Relaxed structures from a DFT study of a 5-layer stack of WS2 in AbA BcB AbA CaC AbA stacking; sites lettered from the bottom, anions in capitals

They can include metastable forms, forms that only their symmetry keeps from distorting, and reference structures, such as a clean host or a free molecule. Many lattices were held, and may come from another functional.

A free-standing sheet (10 S and 5 W atoms), relaxed in r2SCAN+rVV10:
15
Lattice="2.7482 -1.5867 0 2.7482 1.5867 0 0 0 43" pbc="T T F"
S 0 0 7.425
W 1.832 0 8.99
S 0 0 10.555
S 1.832 0 13.685
W 3.664 0 15.25
S 1.832 0 16.814
S 0 0 19.935
W 1.832 0 21.5
S 0 0 23.064
S 3.664 0 26.185
W 0 0 27.75
S 3.664 0 29.315
S 0 0 32.446
W 1.832 0 34.01
S 0 0 35.575

A free-standing sheet (10 S and 5 W atoms), relaxed in rev-vdW-DF2:
15
Lattice="2.7455 -1.5851 0 2.7455 1.5851 0 0 0 43" pbc="T T F"
S 0 0 7.503
W 1.83 0 9.081
S 0 0 10.661
S 1.83 0 13.712
W 3.661 0 15.291
S 1.83 0 16.87
S 0 0 19.92
W 1.83 0 21.5
S 0 0 23.079
S 3.661 0 26.129
W 0 0 27.709
S 3.661 0 29.288
S 0 0 32.34
W 1.83 0 33.919
S 0 0 35.498

A free-standing sheet (10 S and 5 W atoms), relaxed in optB86b-vdW:
15
Lattice="2.7439 -1.5842 0 2.7439 1.5842 0 0 0 43" pbc="T T F"
S 0 0 7.467
W 1.829 0 9.046
S 0 0 10.627
S 1.829 0 13.694
W 3.659 0 15.274
S 1.829 0 16.853
S 0 0 19.919
W 1.829 0 21.5
S 0 0 23.079
S 3.659 0 26.146
W 0 0 27.726
S 3.659 0 29.306
S 0 0 32.375
W 1.829 0 33.954
S 0 0 35.534

A free-standing sheet (10 S and 5 W atoms), relaxed in LDA:
15
Lattice="2.7114 -1.5654 0 2.7114 1.5654 0 0 0 43" pbc="T T F"
S 0 0 7.791
W 1.808 0 9.355
S 0 0 10.922
S 1.808 0 13.858
W 3.615 0 15.424
S 1.808 0 16.99
S 0 0 19.933
W 1.808 0 21.499
S 0 0 23.065
S 3.615 0 26.009
W 0 0 27.575
S 3.615 0 29.142
S 0 0 32.08
W 1.808 0 33.646
S 0 0 35.211
